Relaxed structures from a DFT study of Al at the (11-24)[1-100] symmetric tilt grain boundary in hcp Ru

They can include metastable forms and reference structures, such as a clean host or a free molecule. Learned potentials proposed many of the starting structures, and made any amorphous part.

A periodic cell (1 Al and 119 Ru atoms), relaxed in r2SCAN with the first 20 atoms held:
120
Lattice="4.6836 -6.8859 0 4.6836 6.8859 0 0 0 25.7668" pbc="T T T"
Ru 4.286 -2.728 0
Ru 2.739 0.715 0
Ru 7.423 0.715 0
Ru 4.286 4.158 0
Ru 5.076 -5.179 1.162
Ru 1.949 -1.736 1.162
Ru 6.634 -1.736 1.162
Ru 5.076 1.707 1.162
Ru 4.274 -0.718 1.78
Ru 2.751 2.725 1.78
Ru 7.434 2.725 1.78
Ru 4.275 6.168 1.78
Ru 4.274 -0.718 23.987
Ru 2.751 2.725 23.987
Ru 7.434 2.725 23.987
Ru 4.275 6.168 23.987
Ru 5.076 -5.179 24.605
Ru 1.949 -1.736 24.605
Ru 6.634 -1.736 24.605
Ru 5.076 1.707 24.605
Ru 5.043 -3.053 2.617
Ru 1.982 0.39 2.617
Ru 6.665 0.392 2.616
Ru 5.043 3.834 2.618
Ru 4.254 -5.434 3.556
Ru 2.769 -1.993 3.561
Ru 7.455 -1.989 3.56
Ru 4.258 1.449 3.561
Ru 5.074 -0.927 4.335
Ru 1.953 2.515 4.334
Ru 6.636 2.517 4.335
Ru 5.073 5.959 4.336
Ru 4.299 -3.312 5.189
Ru 2.727 0.13 5.189
Ru 7.41 0.121 5.197
Ru 4.298 3.568 5.196
Ru 5.08 -5.681 6.01
Ru 1.949 -2.24 6.011
Ru 6.628 -2.244 6.012
Ru 5.078 1.202 6.015
Ru 4.289 -1.194 6.879
Ru 2.739 2.254 6.863
Ru 7.421 2.255 6.873
Ru 4.292 5.697 6.875
Ru 5.061 -3.565 7.688
Ru 1.959 -0.118 7.7
Ru 6.645 -0.119 7.698
Ru 5.07 3.322 7.679
Ru 4.294 -5.959 8.559
Ru 2.733 -2.508 8.565
Ru 7.416 -2.519 8.556
Ru 4.292 0.934 8.563
Ru 5.107 -1.437 9.323
Ru 1.919 2.013 9.326
Ru 6.593 2.011 9.325
Ru 5.108 5.452 9.335
Ru 2.72 -0.405 10.245
Ru 4.32 3.082 10.225
Ru 4.336 -3.827 10.276
Ru 7.398 -0.345 10.271
Ru 5.027 -6.2 11.095
Ru 1.919 -2.716 11.126
Ru 6.606 -2.686 11.065
Ru 5.104 0.697 11.097
Ru 4.291 -1.711 11.723
Al 2.71 1.733 11.687
Ru 7.41 1.77 11.733
Ru 4.266 5.157 11.719
Ru 5.128 -4.174 12.889
Ru 1.946 -0.688 12.917
Ru 6.634 -0.721 12.89
Ru 5.037 2.722 12.912
Ru 4.285 -1.719 14.046
Ru 7.419 1.73 14.044
Ru 4.293 5.163 14.045
Ru 2.722 1.719 14.055
Ru 5.088 -6.182 14.656
Ru 1.932 -2.738 14.653
Ru 6.62 -2.734 14.659
Ru 5.096 0.705 14.652
Ru 4.321 -3.839 15.508
Ru 2.694 -0.401 15.507
Ru 7.387 -0.4 15.503
Ru 4.328 3.037 15.506
Ru 5.111 -1.458 16.439
Ru 1.917 1.989 16.436
Ru 6.599 1.984 16.442
Ru 5.108 5.429 16.444
Ru 4.293 -5.969 17.219
Ru 2.729 -2.525 17.219
Ru 7.414 -2.522 17.219
Ru 4.299 0.921 17.219
Ru 5.068 -3.584 18.061
Ru 1.959 -0.136 18.071
Ru 6.641 -0.137 18.071
Ru 5.067 3.308 18.07
Ru 4.289 -1.203 18.893
Ru 2.735 2.236 18.892
Ru 7.42 2.238 18.892
Ru 4.289 5.681 18.892
Ru 5.08 -5.694 19.759
Ru 1.948 -2.251 19.759
Ru 6.631 -2.252 19.758
Ru 5.079 1.192 19.76
Ru 4.303 -3.324 20.575
Ru 2.724 0.12 20.577
Ru 7.408 0.121 20.579
Ru 4.301 3.563 20.578
Ru 5.073 -0.936 21.429
Ru 1.953 2.508 21.429
Ru 6.637 2.508 21.43
Ru 5.073 5.949 21.429
Ru 4.256 -5.443 22.206
Ru 2.77 -2 22.208
Ru 7.453 -2 22.208
Ru 4.256 1.443 22.208
Ru 6.665 0.387 23.149
Ru 5.045 3.83 23.149
Ru 5.045 -3.055 23.15
Ru 1.981 0.387 23.15

A periodic cell (1 Al and 119 Ru atoms), relaxed in r2SCAN with the first 20 atoms held:
120
Lattice="4.6836 -6.8859 0 4.6836 6.8859 0 0 0 25.7668" pbc="T T T"
Ru 4.286 -2.728 0
Ru 2.739 0.715 0
Ru 7.423 0.715 0
Ru 4.286 4.158 0
Ru 5.076 -5.179 1.162
Ru 1.949 -1.736 1.162
Ru 6.634 -1.736 1.162
Ru 5.076 1.707 1.162
Ru 4.274 -0.718 1.78
Ru 2.751 2.725 1.78
Ru 7.434 2.725 1.78
Ru 4.275 6.168 1.78
Ru 4.274 -0.718 23.987
Ru 2.751 2.725 23.987
Ru 7.434 2.725 23.987
Ru 4.275 6.168 23.987
Ru 5.076 -5.179 24.605
Ru 1.949 -1.736 24.605
Ru 6.634 -1.736 24.605
Ru 5.076 1.707 24.605
Ru 5.045 -3.053 2.616
Ru 1.98 0.392 2.619
Ru 6.664 0.387 2.622
Ru 5.045 3.827 2.627
Ru 4.258 -5.435 3.559
Ru 2.771 -1.986 3.56
Ru 7.452 -1.985 3.562
Ru 4.252 1.455 3.562
Ru 5.079 -0.924 4.327
Ru 1.956 2.514 4.344
Ru 6.636 2.518 4.343
Ru 5.073 5.961 4.336
Ru 4.299 -3.307 5.19
Ru 2.716 0.128 5.182
Ru 7.413 0.13 5.177
Ru 4.301 3.574 5.196
Ru 5.08 -5.674 6.02
Ru 1.945 -2.247 6.018
Ru 6.629 -2.239 6.018
Ru 5.08 1.185 6.03
Ru 4.28 -1.172 6.838
Ru 2.728 2.258 6.87
Ru 7.428 2.264 6.876
Ru 4.289 5.698 6.877
Ru 5.076 -3.584 7.687
Ru 1.964 -0.124 7.703
Ru 6.649 -0.101 7.678
Ru 5.075 3.341 7.711
Ru 7.422 -2.528 8.544
Ru 4.289 0.968 8.522
Ru 4.288 -5.954 8.558
Ru 2.722 -2.514 8.567
Al 5.127 -1.421 9.288
Ru 1.914 1.995 9.325
Ru 6.595 1.988 9.325
Ru 5.113 5.449 9.335
Ru 4.316 -3.836 10.292
Ru 2.698 -0.382 10.278
Ru 7.415 -0.371 10.293
Ru 4.335 3.053 10.273
Ru 5.096 -6.183 11.108
Ru 6.635 -2.751 11.126
Ru 1.937 -2.719 11.119
Ru 5.108 0.713 11.129
Ru 4.343 -1.683 11.692
Ru 2.742 1.749 11.726
Ru 7.418 1.753 11.728
Ru 4.29 5.167 11.73
Ru 5.083 -4.172 12.895
Ru 1.939 -0.712 12.91
Ru 6.641 -0.724 12.902
Ru 5.084 2.714 12.878
Ru 4.275 -1.736 14.025
Ru 2.734 1.72 14.05
Ru 7.421 1.719 14.05
Ru 4.292 5.167 14.052
Ru 5.093 -6.182 14.669
Ru 1.934 -2.74 14.656
Ru 6.619 -2.738 14.66
Ru 5.088 0.698 14.658
Ru 4.324 -3.845 15.501
Ru 2.705 -0.406 15.502
Ru 7.384 -0.405 15.505
Ru 4.321 3.039 15.501
Ru 5.107 -1.461 16.427
Ru 1.913 1.982 16.445
Ru 6.595 1.982 16.442
Ru 5.111 5.428 16.446
Ru 4.294 -5.965 17.222
Ru 2.729 -2.524 17.219
Ru 7.412 -2.523 17.22
Ru 4.293 0.919 17.218
Ru 5.066 -3.578 18.072
Ru 1.959 -0.137 18.073
Ru 6.64 -0.136 18.073
Ru 5.064 3.308 18.073
Ru 4.289 -1.207 18.887
Ru 2.736 2.237 18.893
Ru 7.418 2.236 18.892
Ru 4.288 5.68 18.893
Ru 5.078 -5.696 19.759
Ru 1.947 -2.254 19.758
Ru 6.631 -2.252 19.759
Ru 5.078 1.19 19.758
Ru 4.3 -3.324 20.577
Ru 2.724 0.118 20.577
Ru 7.408 0.12 20.578
Ru 4.301 3.562 20.578
Ru 5.072 -0.936 21.43
Ru 1.953 2.506 21.431
Ru 6.636 2.507 21.43
Ru 5.073 5.95 21.431
Ru 4.255 -5.443 22.208
Ru 2.771 -2 22.208
Ru 7.454 -2 22.208
Ru 4.255 1.442 22.207
Ru 5.045 -3.056 23.15
Ru 1.981 0.388 23.151
Ru 6.664 0.387 23.15
Ru 5.045 3.83 23.151

A periodic cell (1 Al and 119 Ru atoms), relaxed in r2SCAN with the first 20 atoms held:
120
Lattice="4.6836 -6.8859 0 4.6836 6.8859 0 0 0 25.7668" pbc="T T T"
Ru 4.286 -2.728 0
Ru 2.739 0.715 0
Ru 7.423 0.715 0
Ru 4.286 4.158 0
Ru 5.076 -5.179 1.162
Ru 1.949 -1.736 1.162
Ru 6.634 -1.736 1.162
Ru 5.076 1.707 1.162
Ru 4.274 -0.718 1.78
Ru 2.751 2.725 1.78
Ru 7.434 2.725 1.78
Ru 4.275 6.168 1.78
Ru 4.274 -0.718 23.987
Ru 2.751 2.725 23.987
Ru 7.434 2.725 23.987
Ru 4.275 6.168 23.987
Ru 5.076 -5.179 24.605
Ru 1.949 -1.736 24.605
Ru 6.634 -1.736 24.605
Ru 5.076 1.707 24.605
Ru 5.044 -3.054 2.617
Ru 1.982 0.387 2.618
Ru 6.665 0.388 2.615
Ru 5.043 3.831 2.617
Ru 4.254 -5.437 3.557
Ru 2.77 -1.993 3.557
Ru 7.453 -1.996 3.558
Ru 4.255 1.448 3.559
Ru 5.072 -0.932 4.335
Ru 1.952 2.511 4.335
Ru 6.635 2.514 4.334
Ru 5.071 5.956 4.333
Ru 4.298 -3.317 5.187
Ru 2.725 0.126 5.189
Ru 7.408 0.127 5.184
Ru 4.299 3.569 5.187
Ru 5.079 -5.69 6.006
Ru 1.945 -2.251 6.011
Ru 6.629 -2.246 6.007
Ru 5.078 1.19 6.012
Ru 4.289 -1.198 6.877
Ru 2.732 2.244 6.872
Ru 7.42 2.244 6.871
Ru 4.288 5.687 6.873
Ru 5.063 -3.572 7.693
Ru 1.956 -0.129 7.693
Ru 6.637 -0.129 7.683
Ru 5.067 3.311 7.693
Ru 4.297 -5.954 8.54
Ru 7.415 -2.511 8.542
Ru 4.29 0.931 8.538
Ru 2.729 -2.513 8.55
Ru 5.112 -1.446 9.332
Ru 1.911 2.008 9.333
Ru 6.604 1.994 9.324
Ru 5.106 5.434 9.319
Ru 7.394 -0.383 10.23
Ru 4.317 -3.837 10.268
Ru 2.692 -0.388 10.26
Ru 4.317 3.049 10.269
Ru 5.083 -6.175 11.1
Ru 6.619 -2.76 11.089
Ru 1.916 -2.722 11.115
Ru 5.078 0.707 11.057
Ru 4.267 -1.723 11.727
Ru 2.733 1.721 11.724
Ru 7.408 1.738 11.728
Ru 4.29 5.178 11.73
Ru 5.089 -4.174 12.884
Ru 1.93 -0.712 12.885
Al 6.585 -0.707 12.884
Ru 5.066 2.714 12.884
Ru 4.267 -1.72 14.04
Ru 2.736 1.722 14.041
Ru 7.41 1.738 14.039
Ru 4.292 5.181 14.037
Ru 5.082 -6.174 14.667
Ru 6.621 -2.759 14.679
Ru 1.919 -2.72 14.653
Ru 5.078 0.708 14.712
Ru 4.319 -3.835 15.499
Ru 2.694 -0.386 15.509
Ru 7.397 -0.381 15.538
Ru 4.318 3.05 15.498
Ru 5.113 -1.445 16.437
Ru 1.913 2.01 16.433
Ru 6.605 1.995 16.443
Ru 5.106 5.436 16.45
Ru 4.299 -5.953 17.227
Ru 2.73 -2.512 17.217
Ru 7.417 -2.51 17.225
Ru 4.291 0.932 17.231
Ru 5.063 -3.571 18.073
Ru 1.959 -0.128 18.074
Ru 6.639 -0.128 18.084
Ru 5.066 3.314 18.073
Ru 4.291 -1.198 18.891
Ru 2.733 2.244 18.895
Ru 7.421 2.245 18.896
Ru 4.289 5.686 18.895
Ru 5.08 -5.689 19.761
Ru 1.947 -2.25 19.756
Ru 6.631 -2.245 19.761
Ru 5.079 1.192 19.756
Ru 4.301 -3.318 20.582
Ru 2.725 0.126 20.578
Ru 7.408 0.127 20.584
Ru 4.302 3.568 20.582
Ru 5.073 -0.932 21.432
Ru 1.953 2.512 21.432
Ru 6.636 2.515 21.433
Ru 5.073 5.956 21.434
Ru 4.255 -5.437 22.209
Ru 2.771 -1.994 22.21
Ru 7.454 -1.996 22.209
Ru 4.256 1.448 22.208
Ru 1.982 0.387 23.149
Ru 5.045 -3.054 23.15
Ru 6.665 0.388 23.152
Ru 5.045 3.831 23.15

A periodic cell (1 Al and 119 Ru atoms), relaxed in r2SCAN with the first 20 atoms held:
120
Lattice="4.6836 -6.8859 0 4.6836 6.8859 0 0 0 25.7668" pbc="T T T"
Ru 4.286 -2.728 0
Ru 2.739 0.715 0
Ru 7.423 0.715 0
Ru 4.286 4.158 0
Ru 5.076 -5.179 1.162
Ru 1.949 -1.736 1.162
Ru 6.634 -1.736 1.162
Ru 5.076 1.707 1.162
Ru 4.274 -0.718 1.78
Ru 2.751 2.725 1.78
Ru 7.434 2.725 1.78
Ru 4.275 6.168 1.78
Ru 4.274 -0.718 23.987
Ru 2.751 2.725 23.987
Ru 7.434 2.725 23.987
Ru 4.275 6.168 23.987
Ru 5.076 -5.179 24.605
Ru 1.949 -1.736 24.605
Ru 6.634 -1.736 24.605
Ru 5.076 1.707 24.605
Ru 5.045 -3.054 2.619
Ru 1.985 0.39 2.618
Ru 6.667 0.392 2.614
Ru 5.045 3.835 2.616
Ru 4.259 -5.431 3.555
Ru 2.774 -1.991 3.555
Ru 7.457 -1.994 3.557
Ru 4.261 1.452 3.556
Ru 5.08 -0.935 4.343
Ru 1.957 2.512 4.335
Ru 6.642 2.508 4.345
Ru 5.079 5.959 4.331
Ru 4.308 -3.315 5.19
Ru 2.732 0.129 5.186
Ru 7.417 0.127 5.186
Ru 4.31 3.573 5.188
Ru 5.084 -5.692 6.011
Ru 1.953 -2.243 6.003
Ru 6.638 -2.244 6.007
Ru 5.088 1.198 6.009
Ru 4.299 -1.187 6.866
Ru 2.744 2.251 6.868
Ru 7.428 2.25 6.869
Ru 4.308 5.697 6.86
Ru 5.082 -3.562 7.698
Ru 1.968 -0.118 7.7
Ru 6.654 -0.133 7.7
Ru 5.082 3.316 7.702
Ru 4.309 -5.95 8.548
Ru 2.745 -2.51 8.538
Ru 7.42 -2.497 8.517
Ru 4.31 0.952 8.538
Ru 5.129 -1.435 9.305
Ru 1.927 1.993 9.333
Ru 6.622 2.009 9.324
Ru 5.121 5.435 9.313
Ru 2.71 -0.402 10.234
Ru 7.4 -0.383 10.218
Ru 4.33 -3.826 10.263
Ru 4.345 3.056 10.274
Ru 5.113 -6.151 11.111
Ru 1.941 -2.737 11.103
Ru 5.12 0.712 11.107
Al 6.658 -2.812 11.201
Ru 4.299 -1.674 11.727
Ru 2.774 1.662 11.724
Ru 7.437 1.724 11.722
Ru 4.315 5.228 11.723
Ru 1.954 -0.745 12.85
Ru 5.078 -4.162 12.931
Ru 6.625 -0.716 12.899
Ru 5.085 2.72 12.892
Ru 2.708 1.746 14.044
Ru 7.408 1.727 14.045
Ru 4.258 5.157 14.049
Ru 4.283 -1.726 14.052
Ru 5.082 -6.19 14.672
Ru 1.928 -2.738 14.666
Ru 6.61 -2.737 14.701
Ru 5.081 0.705 14.673
Ru 4.305 -3.846 15.515
Ru 2.693 -0.392 15.487
Ru 7.371 -0.397 15.51
Ru 4.311 3.041 15.511
Ru 1.905 1.992 16.45
Ru 6.586 1.99 16.445
Ru 5.104 5.43 16.439
Ru 5.1 -1.448 16.453
Ru 4.288 -5.965 17.223
Ru 2.72 -2.517 17.222
Ru 7.407 -2.518 17.231
Ru 4.282 0.924 17.224
Ru 5.058 -3.575 18.078
Ru 1.952 -0.131 18.076
Ru 6.634 -0.129 18.081
Ru 5.058 3.312 18.076
Ru 4.281 -1.203 18.896
Ru 2.728 2.241 18.896
Ru 7.414 2.24 18.893
Ru 4.283 5.683 18.895
Ru 5.073 -5.694 19.76
Ru 1.941 -2.251 19.761
Ru 6.624 -2.25 19.764
Ru 5.072 1.194 19.761
Ru 4.296 -3.321 20.581
Ru 2.719 0.121 20.581
Ru 7.404 0.122 20.583
Ru 4.296 3.565 20.581
Ru 5.069 -0.933 21.434
Ru 1.95 2.51 21.434
Ru 6.633 2.509 21.433
Ru 5.069 5.953 21.433
Ru 4.253 -5.441 22.209
Ru 2.767 -1.999 22.209
Ru 7.452 -1.998 22.21
Ru 4.253 1.444 22.208
Ru 5.043 -3.055 23.151
Ru 1.98 0.388 23.151
Ru 6.663 0.388 23.152
Ru 5.043 3.831 23.152

A periodic cell (1 Al and 120 Ru atoms), relaxed in r2SCAN with the first 20 atoms held:
121
Lattice="4.6836 -6.8859 0 4.6836 6.8859 0 0 0 25.7668" pbc="T T T"
Ru 4.286 -2.728 0
Ru 2.739 0.715 0
Ru 7.423 0.715 0
Ru 4.286 4.158 0
Ru 5.076 -5.179 1.162
Ru 1.949 -1.736 1.162
Ru 6.634 -1.736 1.162
Ru 5.076 1.707 1.162
Ru 4.274 -0.718 1.78
Ru 2.751 2.725 1.78
Ru 7.434 2.725 1.78
Ru 4.275 6.168 1.78
Ru 4.274 -0.718 23.987
Ru 2.751 2.725 23.987
Ru 7.434 2.725 23.987
Ru 4.275 6.168 23.987
Ru 5.076 -5.179 24.605
Ru 1.949 -1.736 24.605
Ru 6.634 -1.736 24.605
Ru 5.076 1.707 24.605
Ru 5.043 -3.055 2.606
Ru 1.982 0.388 2.604
Ru 6.665 0.387 2.606
Ru 5.043 3.831 2.607
Ru 4.255 -5.44 3.543
Ru 2.771 -1.998 3.544
Ru 7.455 -1.998 3.543
Ru 4.255 1.446 3.544
Ru 5.074 -0.93 4.313
Ru 1.953 2.51 4.315
Ru 6.636 2.509 4.319
Ru 5.074 5.952 4.314
Ru 4.298 -3.322 5.166
Ru 2.725 0.121 5.161
Ru 7.409 0.123 5.166
Ru 4.303 3.567 5.166
Ru 5.08 -5.691 5.983
Ru 1.945 -2.254 5.983
Ru 6.627 -2.253 5.976
Ru 5.079 1.192 5.985
Ru 4.283 -1.202 6.832
Ru 2.735 2.239 6.833
Ru 7.421 2.234 6.848
Ru 4.295 5.691 6.831
Ru 1.961 -0.14 7.65
Ru 5.068 -3.573 7.656
Ru 6.64 -0.132 7.658
Ru 5.066 3.311 7.67
Ru 4.3 -5.961 8.517
Ru 2.733 -2.53 8.501
Ru 7.43 -2.525 8.459
Ru 4.289 0.943 8.515
Ru 5.067 -1.417 9.26
Ru 1.931 1.987 9.284
Ru 6.601 1.98 9.3
Ru 5.123 5.424 9.265
Ru 4.308 -3.827 10.227
Ru 2.706 -0.432 10.206
Ru 7.397 -0.395 10.209
Ru 4.321 3.048 10.251
Ru 6.562 -2.738 10.843
Ru 1.947 -2.765 11.048
Ru 5.11 -6.151 11.061
Ru 5.107 0.697 11.081
Ru 4.297 -1.717 11.707
Ru 2.749 1.611 11.68
Ru 7.445 1.702 11.704
Ru 4.394 5.273 11.676
Ru 5.085 -4.173 12.884
Ru 1.979 -0.747 12.884
Ru 6.606 -0.706 12.884
Ru 5.159 2.687 12.884
Al 2.902 3.75 12.883
Ru 4.298 -1.716 14.06
Ru 2.75 1.611 14.087
Ru 7.447 1.703 14.062
Ru 4.394 5.272 14.091
Ru 5.11 -6.15 14.708
Ru 1.95 -2.764 14.719
Ru 5.108 0.697 14.687
Ru 6.565 -2.736 14.924
Ru 4.309 -3.826 15.54
Ru 4.321 3.049 15.518
Ru 2.708 -0.431 15.561
Ru 7.399 -0.393 15.558
Ru 5.069 -1.416 16.507
Ru 1.933 1.988 16.482
Ru 6.603 1.982 16.466
Ru 5.124 5.425 16.502
Ru 4.301 -5.961 17.25
Ru 2.734 -2.529 17.266
Ru 7.431 -2.525 17.309
Ru 4.291 0.944 17.253
Ru 5.068 -3.572 18.11
Ru 1.963 -0.139 18.117
Ru 6.643 -0.132 18.109
Ru 5.066 3.312 18.096
Ru 4.284 -1.203 18.936
Ru 2.736 2.239 18.933
Ru 7.421 2.234 18.919
Ru 4.296 5.691 18.936
Ru 5.081 -5.69 19.784
Ru 1.947 -2.253 19.785
Ru 6.629 -2.253 19.791
Ru 5.08 1.193 19.781
Ru 4.301 -3.323 20.602
Ru 2.725 0.121 20.606
Ru 7.409 0.122 20.601
Ru 4.305 3.566 20.603
Ru 6.637 2.51 21.448
Ru 5.075 -0.931 21.453
Ru 1.954 2.511 21.452
Ru 5.075 5.952 21.452
Ru 4.255 -5.442 22.223
Ru 2.772 -1.998 22.225
Ru 7.456 -1.998 22.224
Ru 4.256 1.445 22.222
Ru 5.045 -3.056 23.16
Ru 1.982 0.388 23.162
Ru 6.665 0.388 23.162
Ru 5.045 3.83 23.16

A periodic cell (1 Al and 119 Ru atoms), relaxed in r2SCAN with the first 20 atoms held:
120
Lattice="4.6836 -6.8859 0 4.6836 6.8859 0 0 0 25.7668" pbc="T T T"
Ru 4.286 -2.728 0
Ru 2.739 0.715 0
Ru 7.423 0.715 0
Ru 4.286 4.158 0
Ru 5.076 -5.179 1.162
Ru 1.949 -1.736 1.162
Ru 6.634 -1.736 1.162
Ru 5.076 1.707 1.162
Ru 4.274 -0.718 1.78
Ru 2.751 2.725 1.78
Ru 7.434 2.725 1.78
Ru 4.275 6.168 1.78
Ru 4.274 -0.718 23.987
Ru 2.751 2.725 23.987
Ru 7.434 2.725 23.987
Ru 4.275 6.168 23.987
Ru 5.076 -5.179 24.605
Ru 1.949 -1.736 24.605
Ru 6.634 -1.736 24.605
Ru 5.076 1.707 24.605
Ru 5.046 -3.052 2.614
Ru 1.982 0.39 2.614
Ru 6.667 0.389 2.615
Ru 5.044 3.833 2.613
Ru 4.26 -5.441 3.565
Ru 2.772 -2.001 3.563
Ru 7.457 -1.997 3.559
Ru 4.255 1.446 3.558
Ru 5.076 -0.932 4.336
Ru 1.959 2.509 4.336
Ru 6.64 2.508 4.337
Ru 5.075 5.953 4.339
Ru 4.304 -3.319 5.192
Ru 2.731 0.122 5.188
Ru 7.414 0.121 5.183
Ru 4.307 3.566 5.193
Ru 5.085 -5.693 6.005
Ru 1.953 -2.247 6.009
Ru 6.636 -2.246 6.01
Ru 5.078 1.198 6.004
Ru 4.296 -1.201 6.881
Ru 7.429 2.236 6.88
Ru 2.743 2.252 6.889
Ru 4.296 5.686 6.876
Ru 5.077 -3.565 7.692
Ru 1.97 -0.127 7.692
Ru 6.645 -0.111 7.673
Ru 5.069 3.315 7.688
Ru 4.306 -5.95 8.528
Ru 2.747 -2.505 8.558
Ru 7.43 -2.534 8.55
Ru 4.306 0.922 8.555
Ru 5.11 -1.456 9.343
Ru 1.913 1.986 9.332
Ru 6.601 2.012 9.308
Ru 5.134 5.416 9.324
Al 7.396 -0.375 10.203
Ru 4.34 -3.84 10.271
Ru 2.707 -0.405 10.271
Ru 4.342 3.03 10.264
Ru 5.105 -6.182 11.114
Ru 1.931 -2.735 11.126
Ru 5.071 0.681 11.128
Ru 6.648 -2.729 11.204
Ru 4.286 -1.731 11.732
Ru 2.743 1.708 11.713
Ru 7.428 1.715 11.705
Ru 4.25 5.142 11.708
Ru 5.077 -4.167 12.884
Ru 1.935 -0.724 12.893
Ru 6.622 -0.701 12.929
Ru 5.075 2.739 12.885
Ru 2.72 1.734 14.045
Ru 7.399 1.727 14.029
Ru 4.27 5.185 14.042
Ru 4.275 -1.713 14.056
Ru 5.081 -6.177 14.657
Ru 1.924 -2.731 14.657
Ru 6.603 -2.73 14.668
Ru 5.073 0.718 14.659
Ru 4.307 -3.844 15.499
Ru 2.69 -0.391 15.505
Ru 7.376 -0.391 15.517
Ru 4.313 3.053 15.501
Ru 5.098 -1.452 16.447
Ru 1.901 1.993 16.444
Ru 6.586 1.991 16.437
Ru 5.101 5.434 16.441
Ru 4.286 -5.96 17.219
Ru 2.721 -2.517 17.221
Ru 7.404 -2.518 17.221
Ru 4.284 0.928 17.22
Ru 5.055 -3.571 18.071
Ru 1.95 -0.131 18.072
Ru 6.633 -0.131 18.073
Ru 5.058 3.315 18.072
Ru 4.281 -1.2 18.894
Ru 2.728 2.243 18.893
Ru 7.41 2.243 18.892
Ru 4.281 5.685 18.891
Ru 5.072 -5.69 19.759
Ru 1.941 -2.248 19.759
Ru 6.625 -2.249 19.76
Ru 5.072 1.196 19.759
Ru 4.296 -3.32 20.578
Ru 2.719 0.124 20.578
Ru 7.403 0.124 20.578
Ru 4.296 3.566 20.578
Ru 5.068 -0.933 21.431
Ru 1.949 2.51 21.431
Ru 6.632 2.51 21.431
Ru 5.069 5.952 21.43
Ru 4.252 -5.44 22.207
Ru 2.768 -1.997 22.208
Ru 7.451 -1.997 22.208
Ru 4.253 1.445 22.208
Ru 5.044 -3.054 23.15
Ru 1.979 0.388 23.151
Ru 6.663 0.389 23.151
Ru 5.042 3.831 23.15

A slab (1 Al and 119 Ru atoms, net moment 6.4 μB), relaxed in r2SCAN with the first 20 atoms held:
120
Lattice="4.6836 -6.8859 0 4.6836 6.8859 0 0 0 37.31" pbc="T T F"
Ru 4.282 -0.715 16.455
Ru 2.748 2.728 16.455
Ru 7.431 2.728 16.455
Ru 4.282 6.171 16.455
Ru 5.079 -5.176 17.073
Ru 1.951 -1.733 17.073
Ru 6.635 -1.733 17.073
Ru 5.079 1.71 17.073
Ru 4.288 -2.728 18.237
Ru 2.741 0.715 18.237
Ru 7.425 0.715 18.237
Ru 4.289 4.158 18.237
Ru 5.077 -5.18 19.399
Ru 1.953 -1.737 19.399
Ru 6.638 -1.737 19.399
Ru 5.076 1.706 19.399
Ru 4.279 -0.718 20.015
Ru 2.751 2.725 20.015
Ru 7.434 2.725 20.015
Ru 4.279 6.168 20.015
Al 4.252 -1.731 6.502
Ru 2.733 1.715 6.49
Ru 7.43 1.681 6.5
Ru 4.285 5.18 6.483
Ru 5.069 -6.216 7.248
Ru 1.937 -2.814 7.249
Ru 5.052 0.716 7.239
Ru 6.676 -2.762 7.282
Ru 4.318 -3.836 7.976
Ru 2.706 -0.357 8.027
Ru 7.396 -0.367 8.002
Ru 4.292 3.084 7.978
Ru 5.089 -1.416 8.909
Ru 1.943 2.022 8.862
Ru 6.629 1.997 8.864
Ru 5.085 5.448 8.857
Ru 4.293 -5.946 9.688
Ru 2.742 -2.51 9.681
Ru 7.421 -2.508 9.708
Ru 4.294 0.929 9.687
Ru 5.068 -3.571 10.528
Ru 1.956 -0.137 10.546
Ru 5.073 3.309 10.536
Ru 6.647 -0.126 10.553
Ru 4.29 -1.19 11.379
Ru 2.734 2.247 11.365
Ru 7.418 2.246 11.361
Ru 4.3 5.697 11.366
Ru 5.086 -5.691 12.215
Ru 1.949 -2.248 12.207
Ru 6.627 -2.247 12.218
Ru 5.084 1.196 12.217
Ru 2.729 0.128 13.048
Ru 4.3 3.567 13.044
Ru 4.302 -3.31 13.053
Ru 7.415 0.132 13.057
Ru 5.076 -0.921 13.904
Ru 1.955 2.521 13.901
Ru 6.638 2.52 13.897
Ru 5.077 5.962 13.897
Ru 4.261 -5.43 14.676
Ru 2.769 -1.988 14.675
Ru 7.456 -1.987 14.68
Ru 4.258 1.46 14.679
Ru 5.047 -3.056 15.612
Ru 1.983 0.387 15.611
Ru 6.667 0.387 15.612
Ru 5.049 3.832 15.615
Ru 5.047 -3.054 20.855
Ru 1.984 0.388 20.855
Ru 6.668 0.388 20.855
Ru 5.046 3.832 20.855
Ru 4.259 -5.437 21.796
Ru 2.771 -1.994 21.796
Ru 7.455 -1.994 21.796
Ru 4.26 1.449 21.796
Ru 5.075 -0.932 22.577
Ru 1.956 2.511 22.577
Ru 6.64 2.511 22.577
Ru 5.075 5.954 22.577
Ru 4.304 -3.317 23.426
Ru 2.727 0.126 23.426
Ru 7.41 0.126 23.426
Ru 4.304 3.569 23.427
Ru 5.084 -5.683 24.243
Ru 1.947 -2.24 24.243
Ru 6.63 -2.24 24.243
Ru 5.084 1.203 24.243
Ru 4.295 -1.198 25.111
Ru 2.736 2.245 25.111
Ru 7.42 2.245 25.111
Ru 4.295 5.688 25.111
Ru 5.078 -3.579 25.938
Ru 1.953 -0.136 25.938
Ru 6.636 -0.136 25.938
Ru 5.077 3.307 25.938
Ru 4.3 -5.955 26.77
Ru 2.73 -2.512 26.77
Ru 7.413 -2.512 26.77
Ru 4.3 0.931 26.77
Ru 5.08 -1.442 27.603
Ru 1.95 2.001 27.603
Ru 6.634 2.001 27.603
Ru 5.08 5.444 27.603
Ru 4.288 -3.831 28.451
Ru 2.743 -0.389 28.452
Ru 7.426 -0.389 28.452
Ru 4.288 3.055 28.451
Ru 5.058 -6.191 29.32
Ru 1.971 -2.748 29.319
Ru 6.655 -2.748 29.319
Ru 5.058 0.694 29.32
Ru 4.313 -1.701 30.047
Ru 2.717 1.742 30.047
Ru 7.4 1.742 30.047
Ru 4.313 5.184 30.047
Ru 5.083 -4.108 30.817
Ru 1.948 -0.663 30.817
Ru 6.632 -0.663 30.817
Ru 5.083 2.778 30.817
